Relaxed surfaces of Nb3NiCo2Si3 (Pnma)

Miller indices refer to the conventional cell with roughly a = 6.2 Å, b = 10.9 Å, c = 7.0 Å. A slab's termination, or an adsorbate's site, needn't be the most stable one. Unless it was free, the lattice is the bulk crystal's, which may come from another functional.

A (011) slab (16 Co, 24 Nb, 8 Ni and 24 Si atoms, net moment 8.8 μB), relaxed in r2SCAN:
72
Lattice="6.2118 0 0 0 12.9893 0 0 0 25.4736" pbc="T T F"
Si 1.673 6.413 7.485
Si 1.433 12.908 7.485
Nb 2.972 4.172 7.609
Nb 0.134 10.667 7.609
Co 0.998 2.193 7.819
Co 2.108 8.688 7.819
Si 4.821 2.389 7.887
Si 4.497 8.884 7.887
Ni 5.42 0.18 7.992
Ni 3.898 6.675 7.992
Nb 6.074 4.652 8.264
Nb 3.244 11.146 8.264
Nb 2.985 1.058 9.279
Nb 0.121 7.553 9.279
Si 1.707 3.394 9.657
Co 2.227 5.589 9.667
Si 1.399 9.889 9.657
Co 0.879 12.084 9.667
Co 3.967 3.594 9.906
Co 5.351 10.088 9.906
Si 4.493 5.814 9.964
Si 4.825 12.309 9.964
Nb 6.079 1.659 10.168
Nb 3.239 8.154 10.168
Nb 0.105 4.536 11.327
Nb 3.001 11.031 11.327
Si 1.717 0.317 11.523
Si 1.389 6.811 11.523
Ni 2.215 2.521 11.652
Ni 0.891 9.015 11.652
Co 3.99 0.513 11.863
Co 5.328 7.007 11.863
Si 4.506 2.733 11.96
Si 4.812 9.228 11.96
Nb 3.237 5.068 12.154
Nb 6.081 11.563 12.154
Nb 0.131 1.427 13.32
Nb 2.975 7.921 13.32
Si 1.4 3.762 13.513
Si 1.706 10.256 13.513
Co 0.884 5.982 13.61
Co 2.222 12.477 13.61
Ni 5.321 3.974 13.822
Ni 3.997 10.469 13.822
Si 4.823 6.178 13.95
Si 4.495 12.673 13.95
Nb 3.211 1.959 14.147
Nb 6.107 8.453 14.147
Nb 2.973 4.835 15.306
Nb 0.133 11.33 15.306
Si 1.387 0.68 15.51
Si 1.719 7.175 15.51
Co 0.861 2.901 15.567
Co 2.245 9.395 15.567
Co 5.333 0.905 15.807
Si 4.813 3.1 15.817
Co 3.985 7.4 15.807
Si 4.505 9.595 15.817
Nb 6.091 5.436 16.195
Nb 3.227 11.931 16.195
Nb 2.968 1.843 17.21
Nb 0.138 8.337 17.21
Ni 2.314 6.315 17.482
Ni 0.792 12.809 17.482
Si 1.715 4.105 17.587
Si 1.391 10.6 17.587
Co 4.104 4.301 17.655
Co 5.214 10.796 17.655
Nb 6.078 2.322 17.864
Nb 3.239 8.817 17.864
Si 4.779 0.082 17.988
Si 4.539 6.576 17.988

A (121) slab (24 Co, 36 Nb, 12 Ni and 36 Si atoms, net moment 14.8 μB), relaxed in r2SCAN:
108
Lattice="9.3841 0 0 -1.1602 14.3514 0 0 0 25.131" pbc="T T F"
Si 7.124 12.705 7.439
Co 1.007 2.915 7.487
Co 7.274 5.593 7.717
Si 6.473 7.763 7.697
Si 0.666 10.001 7.809
Nb 7.441 10.159 7.899
Nb 0.463 0.383 8.04
Nb 7.895 2.84 8.03
Si 0.106 4.968 8.029
Nb -0.321 7.611 8.085
Co -0.066 12.163 8.148
Ni 7.072 0.051 8.366
Si 3.043 6.917 8.612
Co 5.337 11.669 8.67
Ni 1.773 13.983 8.761
Si 2.518 1.837 8.866
Si 5.844 4.173 8.909
Nb 3.21 4.351 8.969
Nb 4.591 9.093 9.055
Nb 2.469 11.385 9.123
Nb 5.091 1.749 9.209
Ni 5.254 6.397 9.18
Si 4.009 13.485 9.152
Co 1.772 8.627 9.385
Ni 1.2 5.967 9.786
Si 8.271 1.132 9.897
Co 7.068 8.205 9.93
Nb 0.474 3.228 10.09
Nb 7.351 12.838 10.106
Nb 7.809 5.544 10.153
Si 0.576 12.768 10.243
Nb -0.289 10.272 10.303
Si 6.495 10.374 10.26
Co 1.15 0.612 10.477
Si -0.041 7.675 10.615
Co 6.979 2.821 10.668
Co 6.467 0.178 10.916
Si 3.009 9.687 11.043
Co 2.981 2.417 11.079
Nb 3.244 7.077 11.257
Nb 4.538 11.83 11.298
Nb 4.959 4.501 11.426
Si 2.362 4.606 11.385
Si 5.86 6.927 11.38
Nb 2.524 14.127 11.358
Co 5.236 9.111 11.644
Si 5.19 1.874 11.792
Ni 1.725 11.381 11.851
Co 1.235 8.755 12.144
Si 8.3 3.923 12.159
Ni 7.104 11.028 12.314
Nb 8.543 1.292 12.455
Si 6.428 13.202 12.534
Si 1.796 1.149 12.597
Nb 0.466 6.009 12.567
Nb 7.758 8.342 12.564
Nb -0.319 13.06 12.677
Ni 1.12 3.323 12.817
Co 6.989 5.596 12.987
Si -0.076 10.429 12.972
Ni 6.499 2.971 13.28
Si 3.034 12.477 13.339
Co 2.988 5.241 13.487
Si 5.862 9.745 13.746
Nb 3.265 9.851 13.705
Nb 5.7 0.224 13.773
Nb 3.686 2.521 13.833
Si 2.364 7.424 13.751
Nb 4.98 7.274 13.874
Si 5.214 4.665 14.088
Co 5.243 11.934 14.052
Co 1.757 14.174 14.215
Si 8.264 6.676 14.516
Co 1.245 11.53 14.463
Co 7.074 13.74 14.655
Nb 8.512 4.08 14.828
Si 7.647 1.583 14.888
Si 1.729 3.977 14.871
Nb 0.873 1.514 15.025
Nb 0.415 8.808 14.978
Nb 7.75 11.124 15.041
Co 1.156 6.147 15.201
Si -0.047 13.219 15.234
Ni 7.024 8.385 15.345
Co 6.452 5.724 15.746
Nb 3.133 12.603 15.922
Si 4.215 0.867 15.979
Nb 5.755 2.967 16.008
Ni 2.97 7.955 15.951
Nb 3.633 5.258 16.076
Nb 5.014 10 16.162
Si 2.379 10.178 16.222
Si 5.706 12.515 16.265
Ni 6.451 0.369 16.37
Co 2.887 2.682 16.461
Si 5.181 7.435 16.519
Ni 1.151 14.301 16.765
Co 8.29 2.189 16.983
Nb 8.545 6.74 17.046
Si 8.118 9.384 17.102
Nb 0.329 11.512 17.101
Nb 7.761 13.969 17.091
Nb 0.782 4.192 17.232
Si 7.558 4.35 17.322
Si 1.751 6.589 17.434
Co 0.95 8.758 17.414
Co 7.217 11.436 17.644
Si 1.1 1.647 17.692

A (120) slab (24 Co, 36 Nb, 12 Ni and 36 Si atoms, net moment 8.5 μB), relaxed in r2SCAN with the first 42 atoms held:
108
Lattice="7.0338 0 0 0 16.5407 0 0 0 27.5899" pbc="T T F"
Ni 0.439 13.078 11.488
Nb 1.256 15.842 11.491
Si 0.843 1.885 11.628
Si 4.36 9.914 11.841
Nb 4.767 12.499 11.998
Co 3.958 15.291 11.983
Co 3.076 1.25 12.176
Nb 2.267 4.042 12.161
Si 2.674 6.627 12.318
Si 6.19 14.656 12.531
Nb 5.778 0.699 12.668
Ni 6.595 3.462 12.671
Nb 1.256 8.764 12.849
Co 0.441 6.002 12.878
Si 0.815 11.36 12.998
Si 4.331 2.847 13.211
Co 3.958 8.206 13.332
Nb 4.773 5.443 13.361
Ni 3.078 10.746 13.539
Nb 2.261 13.509 13.542
Si 2.674 16.093 13.679
Si 6.19 7.581 13.891
Nb 5.784 10.166 14.048
Co 6.593 12.958 14.034
Nb 1.25 1.709 14.212
Co 0.441 15.458 14.227
Si 0.843 4.294 14.369
Si 4.36 12.323 14.581
Ni 3.956 1.129 14.722
Nb 4.773 14.907 14.719
Co 3.076 3.669 14.929
Nb 2.261 6.432 14.899
Si 2.702 9.028 15.049
Si 6.219 0.515 15.262
Nb 5.778 3.111 15.412
Co 6.593 5.873 15.382
Ni 0.439 8.413 15.589
Nb 1.256 11.176 15.592
Si 0.843 13.76 15.729
Si 4.36 5.248 15.942
Nb 4.767 7.833 16.099
Co 3.958 10.625 16.084
Si 0.812 6.606 7.442
Nb 1.355 4.12 7.574
Co 4.074 3.39 8.031
Si 2.673 11.252 8.124
Co 3.004 5.976 8.186
Nb 2.21 8.712 8.202
Si 6.388 2.7 8.343
Nb 5.813 5.334 8.626
Ni 6.627 8.152 8.634
Si 4.422 7.592 8.914
Co 0.487 10.659 8.859
Nb 1.35 13.393 8.85
Si 0.817 15.942 8.86
Nb 4.821 10.138 9.303
Co 3.918 12.876 9.278
Nb 2.106 1.678 9.352
Ni 3.02 15.383 9.487
Si 6.176 12.328 9.641
Si 2.718 4.217 9.651
Co 6.592 1.039 9.932
Nb 5.719 14.871 10.004
Nb 1.262 6.359 10.105
Co 0.444 3.577 10.165
Si 4.308 0.501 10.309
Si 0.827 8.949 10.326
Nb 4.841 3.006 10.588
Ni 3.988 5.834 10.627
Co 3.1 8.313 10.806
Nb 2.256 11.099 10.781
Si 2.695 13.703 10.994
Si 6.223 5.189 11.176
Nb 5.743 7.766 11.3
Co 6.576 10.577 11.292
Co 3.052 13.086 16.276
Nb 2.236 15.937 16.289
Si 2.689 1.964 16.407
Si 6.19 9.988 16.578
Nb 5.781 12.568 16.756
Ni 6.615 15.358 16.788
Co 0.47 1.296 16.965
Nb 1.304 4.119 16.966
Si 0.802 6.642 17.248
Si 4.328 14.708 17.25
Co 3.951 3.571 17.423
Nb 4.773 0.782 17.488
Nb 2.212 8.823 17.599
Ni 3.073 6.093 17.68
Si 6.21 2.919 17.904
Si 2.652 11.357 17.93
Co 6.539 8.299 18.068
Nb 5.675 5.478 18.177
Co 0.401 10.827 18.27
Nb 1.286 13.559 18.264
Si 4.357 7.722 18.747
Nb 4.854 10.269 18.701
Ni 3.982 13.018 18.741
Si 0.877 16.105 18.653
Nb 2.283 1.762 18.951
Co 3.106 15.525 18.96
Si 2.762 4.375 19.244
Co 6.538 1.198 19.41
Si 6.181 12.444 19.417
Nb 5.693 14.996 19.384
Ni 0.514 3.629 19.5
Nb 4.849 3.046 20.004
Si 4.354 0.566 20.154

A (101) slab (24 Co, 36 Nb, 12 Ni and 36 Si atoms, net moment 8.8 μB), relaxed in r2SCAN:
108
Lattice="9.3841 0 0 0 10.9201 0 0 0 27.2954" pbc="T T F"
Si 2.488 6.363 7.337
Si 2.488 10.017 7.337
Si 2.468 2.73 7.394
Nb 0.532 0.911 7.603
Nb 0.532 4.549 7.603
Nb 0.526 8.19 7.604
Nb 5.159 2.73 7.742
Nb 5.156 6.312 7.744
Nb 5.156 10.068 7.744
Co 6.894 0.906 8.193
Si 8.155 2.73 8.152
Co 6.894 4.554 8.193
Si 8.181 6.364 8.236
Ni 6.928 8.19 8.163
Si 8.181 10.016 8.236
Co 3.005 0.9 8.614
Co 3.005 4.56 8.614
Ni 3.009 8.19 8.608
Co 1.137 6.369 9.329
Co 1.137 10.011 9.329
Ni 1.14 2.73 9.411
Si 5.168 8.19 9.528
Si 5.155 0.919 9.574
Si 5.155 4.541 9.574
Ni 6.517 2.73 9.996
Co 6.495 6.362 9.968
Co 6.495 10.018 9.968
Nb 8.526 0.89 10.318
Nb 8.526 4.57 10.318
Nb 8.504 8.19 10.339
Si 1.77 0.901 10.587
Nb 3.66 2.73 10.598
Si 1.77 4.56 10.587
Nb 3.649 6.374 10.592
Si 1.746 8.19 10.579
Nb 3.649 10.006 10.592
Si 7.666 2.73 12.046
Si 7.637 6.365 12.035
Si 7.637 10.016 12.035
Nb 5.734 0.9 12.092
Nb 5.734 4.56 12.092
Nb 5.717 8.19 12.072
Nb 0.862 2.73 12.238
Nb 0.854 6.357 12.241
Nb 0.854 10.023 12.241
Co 2.88 0.9 12.713
Co 2.88 4.561 12.713
Ni 2.89 8.19 12.698
Si 4.172 2.73 13.147
Si 4.189 6.368 13.159
Si 4.189 10.012 13.159
Co 8.234 0.905 13.278
Co 8.234 4.555 13.278
Ni 8.241 8.19 13.262
Ni 6.415 2.73 14.034
Co 6.422 6.365 14.017
Co 6.422 10.015 14.017
Si 1.083 0.908 14.136
Si 1.083 4.552 14.136
Si 1.1 8.19 14.148
Ni 2.382 2.73 14.597
Co 2.393 6.36 14.582
Co 2.393 10.021 14.582
Nb 4.418 0.897 15.054
Nb 4.418 4.563 15.054
Nb 4.41 8.19 15.058
Nb 8.939 2.73 15.223
Nb 8.922 6.36 15.204
Si 6.991 8.19 15.249
Nb 8.922 10.02 15.204
Si 7.019 0.905 15.261
Si 7.019 4.556 15.261
Nb 1.623 0.914 16.703
Si 3.526 2.73 16.716
Nb 1.623 4.546 16.703
Si 3.502 6.361 16.708
Nb 1.613 8.19 16.697
Si 3.502 10.02 16.708
Nb 6.152 2.73 16.957
Nb 6.13 6.35 16.978
Nb 6.13 10.03 16.978
Co 8.161 0.902 17.328
Co 8.161 4.558 17.328
Ni 8.139 8.19 17.3
Si 0.117 6.379 17.721
Si 0.117 10.001 17.721
Si 0.104 2.73 17.768
Ni 4.133 8.19 17.884
Co 4.135 0.909 17.966
Co 4.135 4.551 17.966
Ni 2.263 2.73 18.687
Co 2.267 6.36 18.681
Co 2.267 10.02 18.681
Si 6.475 0.904 19.06
Ni 7.728 2.73 19.132
Si 6.475 4.556 19.06
Co 7.763 6.366 19.103
Si 6.501 8.19 19.143
Co 7.763 10.014 19.103
Nb 0.116 0.852 19.551
Nb 0.116 4.608 19.551
Nb 0.113 8.19 19.553
Nb 4.746 2.73 19.692
Nb 4.74 6.371 19.693
Nb 4.74 10.009 19.693
Si 2.804 8.19 19.902
Si 2.784 0.903 19.959
Si 2.784 4.557 19.959

A (111) slab (24 Co, 36 Nb, 12 Ni and 36 Si atoms, net moment 8.5 μB), relaxed in r2SCAN:
108
Lattice="9.3841 0 0 4.112 11.8713 0 0 0 28.4192" pbc="T T F"
Si 3.036 8.68 7.637
Nb 4.636 10.73 7.775
Si 2.502 0.68 8.026
Ni 11.137 10.464 8.128
Nb 5.16 0.559 8.434
Co 5.21 8.411 8.53
Ni 7.056 10.364 8.573
Si 8.123 0.357 8.848
Si 5.938 6.245 8.854
Nb 3.331 6.44 8.875
Nb 9.909 2.223 8.975
Co 10.613 8.071 9.109
Si 9.243 9.942 9.12
Si 2.444 4.057 9.449
Co 6.9 2.06 9.533
Nb 7.719 7.957 9.675
Nb 5.077 3.999 9.774
Co 2.958 1.883 9.925
Co 5.236 11.831 9.911
Nb 9.894 5.752 10.248
Nb 12.605 9.732 10.159
Si 8.228 3.706 10.3
Si 5.841 9.642 10.334
Co 10.574 11.51 10.434
Si 5.141 1.547 10.776
Co 6.99 5.505 10.839
Si 11.742 7.391 11.044
Nb 7.787 11.286 10.989
Nb 4.956 7.307 11.136
Ni 1.143 3.283 11.338
Co 2.959 5.232 11.405
Nb 8.517 1.199 11.494
Nb 9.809 9.091 11.628
Si 1.782 1.122 11.765
Ni 6.508 3.059 11.882
Si 8.324 6.957 11.991
Si 5.199 4.924 12.194
Ni 7.008 8.815 12.27
Nb 3.66 2.832 12.447
Si 11.728 10.761 12.39
Nb 4.96 10.683 12.573
Co 10.517 6.606 12.781
Ni 12.363 8.615 12.823
Nb 8.529 4.528 12.942
Nb 5.718 0.535 13.095
Si 1.748 4.476 13.212
Co 6.513 6.399 13.314
Si 8.3 10.316 13.39
Si 5.22 8.249 13.619
Co 2.875 0.28 13.691
Si 7.645 2.211 13.793
Nb 3.652 6.15 13.885
Nb 0.85 2.149 13.976
Co 8.243 0.062 14.223
Co 10.525 9.984 14.196
Nb 8.534 7.896 14.443
Nb 5.732 3.895 14.534
Si 11.123 7.834 14.627
Co 6.509 9.765 14.728
Si 4.164 1.796 14.8
Si 5.196 11.6 15.029
Co 2.871 3.646 15.105
Si 7.636 5.569 15.208
Nb 3.667 9.51 15.324
Nb 10.239 5.517 15.477
Ni 6.406 1.43 15.596
Co 8.251 3.439 15.638
Nb 8.536 11.233 15.846
Nb 5.724 7.213 15.972
Si 11.152 11.156 16.029
Ni 2.376 1.23 16.149
Si 4.185 5.121 16.225
Si 10.444 3.088 16.428
Ni 2.876 6.986 16.537
Si 7.602 8.923 16.654
Nb 8.959 0.954 16.791
Nb 10.252 8.846 16.925
Co 6.425 4.813 17.014
Ni 8.241 6.762 17.081
Nb 4.428 2.738 17.283
Si 7.026 2.654 17.375
Nb 5.709 10.63 17.43
Co 2.394 4.54 17.581
Si 4.243 8.498 17.643
Co 12.306 10.406 17.985
Si 3.543 0.403 18.086
Si 10.54 6.339 18.119
Nb 8.874 4.293 18.172
Nb 6.163 0.314 18.26
Co 6.426 8.162 18.494
Co 8.26 10.086 18.508
Nb 4.307 6.047 18.645
Nb 1.665 2.088 18.744
Co 11.868 7.985 18.886
Si 6.94 5.988 18.971
Si 0.141 0.103 19.3
Co 8.155 1.975 19.311
Nb 8.859 7.822 19.444
Nb 6.053 3.605 19.544
Si 3.446 3.8 19.565
Si 10.645 9.688 19.571
Ni 6.44 11.552 19.846
Co 4.174 1.634 19.889
Nb 4.224 9.486 19.985
Ni 11.743 11.453 20.291
Si 6.882 9.365 20.393
Nb 8.86 11.186 20.645
Si 6.348 1.365 20.782

A (110) slab (16 Co, 24 Nb, 8 Ni and 24 Si atoms, net moment 5.2 μB), relaxed in r2SCAN with the first 28 atoms held:
72
Lattice="7.0338 0 0 0 12.5632 0 0 0 25.3414" pbc="T T F"
Co 6.593 6.629 10.729
Nb 4.767 8.716 10.766
Nb 1.25 2.312 10.982
Co 3.076 4.398 11.019
Si 2.674 0.099 11.182
Si 4.36 6.221 11.462
Ni 3.956 1.93 11.653
Nb 5.778 4.028 11.658
Nb 2.261 10.175 11.896
Co 0.441 12.241 11.907
Si 0.815 7.967 12.084
Si 6.219 1.525 12.364
Co 6.593 9.815 12.541
Nb 4.773 11.881 12.552
Nb 1.256 5.464 12.789
Ni 3.078 7.562 12.795
Si 2.674 3.27 12.986
Si 4.36 9.393 13.266
Co 3.958 5.093 13.428
Nb 5.784 7.18 13.466
Nb 2.267 0.776 13.681
Co 0.441 2.863 13.719
Si 0.843 11.126 13.882
Si 6.19 4.686 14.161
Ni 6.595 0.394 14.352
Nb 4.773 2.492 14.358
Nb 1.256 8.639 14.595
Co 3.076 10.705 14.607
Si 2.661 6.272 7.496
Nb 1.374 8.512 7.531
Ni 3.08 10.432 7.534
Si 4.129 12.393 7.839
Co 3.937 8.132 8.121
Nb 5.633 10.284 8.15
Si 0.863 1.642 8.434
Nb 2.209 3.898 8.409
Co 0.483 5.919 8.388
Si 6.188 7.768 8.61
Ni 6.602 3.476 9.007
Nb 4.824 5.583 8.993
Co 3.052 1.227 9.206
Nb 1.292 11.738 9.16
Si 4.371 3.073 9.532
Si 2.658 9.5 9.468
Nb 5.761 0.827 9.757
Co 3.972 11.321 9.895
Nb 2.255 6.976 10.07
Ni 0.413 9.067 10.101
Si 0.829 4.8 10.335
Si 6.23 10.937 10.561
Si 2.738 6.429 14.781
Si 4.338 12.534 15.013
Co 3.946 8.306 15.227
Nb 5.79 10.344 15.249
Ni 0.459 6.057 15.408
Nb 2.254 3.962 15.571
Si 0.858 1.735 15.811
Si 6.165 7.844 15.896
Co 6.572 3.558 16.135
Nb 4.795 5.651 16.196
Nb 1.269 11.768 16.339
Co 3.088 1.296 16.351
Si 2.66 9.59 16.716
Nb 5.706 0.913 16.931
Si 4.386 3.165 16.904
Ni 3.981 11.426 16.963
Nb 2.255 7.058 17.224
Co 0.43 9.239 17.174
Si 0.653 4.963 17.47
Nb 4.811 8.78 17.805
Si 6.151 11.061 17.82
Co 6.76 6.975 17.87

A (010) slab (8 Co, 12 Nb, 4 Ni and 12 Si atoms, net moment 7.8 μB), relaxed in r2SCAN with the first 12 atoms held:
36
Lattice="6.2118 0 0 0 7.0338 0 0 0 23.8757" pbc="T T F"
Ni 2.21 0.439 11.026
Si 4.497 0.815 11.026
Si 1.391 2.702 11.026
Ni 5.316 3.078 11.026
Nb 2.982 4.767 11.026
Nb 6.088 5.784 11.026
Nb 0.137 1.256 12.852
Nb 3.242 2.261 12.852
Co 0.875 3.958 12.858
Si 4.82 4.36 12.85
Si 1.714 6.19 12.85
Co 3.981 6.593 12.858
Si 4.485 0.545 7.214
Si 1.379 2.972 7.214
Co 2.139 0.585 7.335
Co 5.245 2.932 7.335
Nb 3.08 5.019 7.475
Nb 6.186 5.531 7.475
Nb 0.072 1.299 9.081
Nb 3.177 2.218 9.081
Co 0.899 3.999 9.227
Si 4.815 4.263 9.202
Si 1.709 6.288 9.202
Co 4.005 6.552 9.227
Co 2.211 0.478 14.636
Si 4.504 0.777 14.645
Si 1.398 2.74 14.645
Co 5.317 3.038 14.636
Nb 3.018 4.8 14.731
Nb 6.124 5.751 14.731
Nb 0.05 1.436 16.38
Nb 3.156 2.081 16.38
Ni 0.875 4.061 16.393
Ni 3.981 6.49 16.393
Si 4.79 4.163 16.618
Si 1.684 6.387 16.618

A (100) slab (16 Co, 24 Nb, 8 Ni and 24 Si atoms, net moment 6.2 μB), relaxed in r2SCAN with the first 27 atoms held:
72
Lattice="7.0338 0 0 0 10.9201 0 0 0 26.465" pbc="T T F"
Si 2.674 0.906 11.013
Si 2.674 4.554 11.013
Si 2.702 8.19 11.012
Si 6.219 2.73 11.335
Si 6.19 6.366 11.335
Si 6.19 10.014 11.335
Ni 0.439 8.19 11.831
Co 0.441 0.898 11.851
Co 0.441 4.562 11.851
Nb 4.773 0.904 12.59
Nb 4.773 4.556 12.59
Nb 4.767 8.19 12.603
Nb 2.267 2.73 12.85
Nb 2.261 6.364 12.863
Nb 2.261 10.016 12.863
Ni 6.595 2.73 13.623
Co 6.593 6.358 13.602
Co 6.593 10.022 13.602
Si 0.843 0.906 14.119
Si 0.843 4.554 14.119
Si 0.815 8.19 14.118
Si 4.331 2.73 14.441
Si 4.36 6.366 14.441
Si 4.36 10.014 14.441
Ni 3.078 8.19 14.937
Co 3.076 0.898 14.957
Co 3.076 4.562 14.957
Ni 6.52 2.73 7.71
Co 6.574 6.33 7.663
Co 6.574 10.05 7.663
Si 0.975 0.967 7.841
Si 0.975 4.493 7.841
Si 0.935 8.19 7.865
Si 4.206 2.73 8.204
Si 4.219 6.349 8.23
Si 4.219 10.031 8.23
Co 3.074 0.911 8.839
Co 3.074 4.549 8.839
Ni 3.083 8.19 8.814
Nb 5.758 0.9 9.424
Nb 5.758 4.56 9.424
Nb 5.741 8.19 9.43
Nb 1.29 2.73 9.729
Nb 1.274 6.335 9.685
Nb 1.274 10.045 9.685
Ni 3.967 2.73 10.547
Co 3.947 6.358 10.538
Co 3.947 10.022 10.538
Nb 5.807 0.896 15.782
Nb 5.807 4.564 15.782
Nb 5.793 8.19 15.78
Nb 1.233 2.73 15.962
Nb 1.233 6.35 15.977
Nb 1.233 10.031 15.977
Ni 3.97 2.73 16.702
Co 3.962 6.368 16.682
Co 3.962 10.013 16.682
Si 2.736 0.913 17.163
Si 2.736 4.547 17.163
Si 2.706 8.19 17.168
Si 6.271 2.73 17.812
Si 6.204 6.391 17.796
Si 6.204 9.989 17.796
Co 0.568 0.873 18.014
Co 0.568 4.587 18.014
Ni 0.531 8.19 17.965
Nb 4.706 0.914 18.726
Nb 4.706 4.546 18.726
Nb 2.051 2.73 18.838
Nb 4.628 8.19 18.757
Nb 2.159 6.342 18.872
Nb 2.159 10.038 18.872

A (021) slab (24 Co, 36 Nb, 12 Ni and 36 Si atoms, net moment 7.1 μB), relaxed in r2SCAN:
108
Lattice="6.2118 0 0 0 17.8085 0 0 0 28.5306" pbc="T T F"
Nb 3.269 14.518 7.743
Si 4.582 12.313 7.926
Co 2.294 12.005 7.952
Si 1.714 9.827 8.29
Nb 6.156 0.717 8.427
Co 0.879 15.943 8.556
Si 4.792 16.36 8.608
Ni 3.967 10.223 8.672
Si 1.231 13.758 8.979
Nb 3.159 4.61 9.091
Nb 2.969 7.695 9.108
Ni 2.206 2.013 9.266
Si 4.488 2.369 9.337
Co 5.277 14.105 9.287
Nb 6.112 8.498 9.582
Nb 0.128 11.462 9.647
Si 1.866 17.658 9.734
Co 1.053 5.987 9.861
Si 4.923 6.251 9.984
Co 4.032 0.189 10.08
Nb 3.201 12.36 10.251
Nb 2.978 15.393 10.34
Si 1.257 3.772 10.434
Co 2.238 9.794 10.62
Ni 5.284 4.098 10.747
Si 4.485 10.101 10.838
Nb 6.087 16.271 10.945
Nb 0.136 1.48 11.068
Si 1.699 7.705 11.303
Ni 0.893 13.709 11.271
Co 3.97 7.978 11.479
Si 4.827 13.994 11.522
Nb 3.23 2.348 11.694
Nb 2.985 5.414 11.754
Si 1.381 11.583 11.962
Co 2.22 17.612 12.003
Co 5.321 11.883 12.204
Si 4.486 0.111 12.269
Nb 6.081 6.242 12.39
Nb 0.114 9.35 12.513
Co 0.867 3.685 12.706
Si 1.71 15.493 12.689
Ni 3.996 15.785 12.918
Si 4.813 4.01 12.98
Nb 3.233 10.14 13.134
Nb 2.971 13.231 13.253
Si 1.379 1.568 13.385
Ni 2.198 7.575 13.491
Co 5.33 1.889 13.626
Si 4.493 7.864 13.695
Nb 6.074 14.019 13.854
Nb 0.115 17.121 13.956
Si 1.707 5.437 14.093
Co 0.864 11.488 14.163
Co 3.97 5.751 14.367
Si 4.813 11.802 14.438
Nb 3.221 0.117 14.574
Nb 2.968 3.219 14.676
Si 1.387 9.375 14.836
Co 2.224 15.35 14.905
Ni 5.304 9.663 15.039
Si 4.484 15.671 15.146
Nb 6.077 4.008 15.278
Nb 0.127 7.098 15.396
Ni 0.89 1.454 15.612
Si 1.707 13.229 15.551
Si 4.816 1.746 15.842
Co 3.973 13.553 15.824
Nb 3.22 7.889 16.017
Nb 2.975 10.997 16.141
Co 2.215 5.356 16.327
Si 1.38 17.128 16.261
Co 5.326 17.435 16.528
Si 4.487 5.656 16.568
Nb 6.091 11.824 16.776
Nb 0.124 14.891 16.836
Si 1.721 3.245 17.009
Co 0.864 9.26 17.052
Si 4.805 9.533 17.228
Ni 3.999 3.529 17.26
Nb 3.242 15.759 17.463
Nb 2.982 0.968 17.585
Si 1.379 7.138 17.693
Ni 2.178 13.141 17.783
Co 5.344 7.445 17.91
Si 4.363 13.466 18.097
Nb 6.084 1.845 18.191
Nb 0.095 4.879 18.279
Si 1.817 10.988 18.547
Co 0.926 17.05 18.45
Co 4.158 11.251 18.67
Si 4.972 17.389 18.796
Nb 3.234 5.776 18.883
Nb 3.006 8.741 18.948
Co 2.171 3.134 19.243
Si 1.382 14.869 19.193
Ni 5.311 15.226 19.265
Nb 6.075 9.544 19.422
Nb 0.053 12.629 19.439
Si 4.337 3.48 19.552
Si 1.686 0.879 19.922
Ni 0.861 7.016 19.859
Co 3.985 1.295 19.975
Nb 3.05 16.521 20.104
Si 4.82 7.411 20.241
Si 1.476 4.925 20.605
Co 5.4 5.233 20.579
Nb 0.163 2.721 20.787
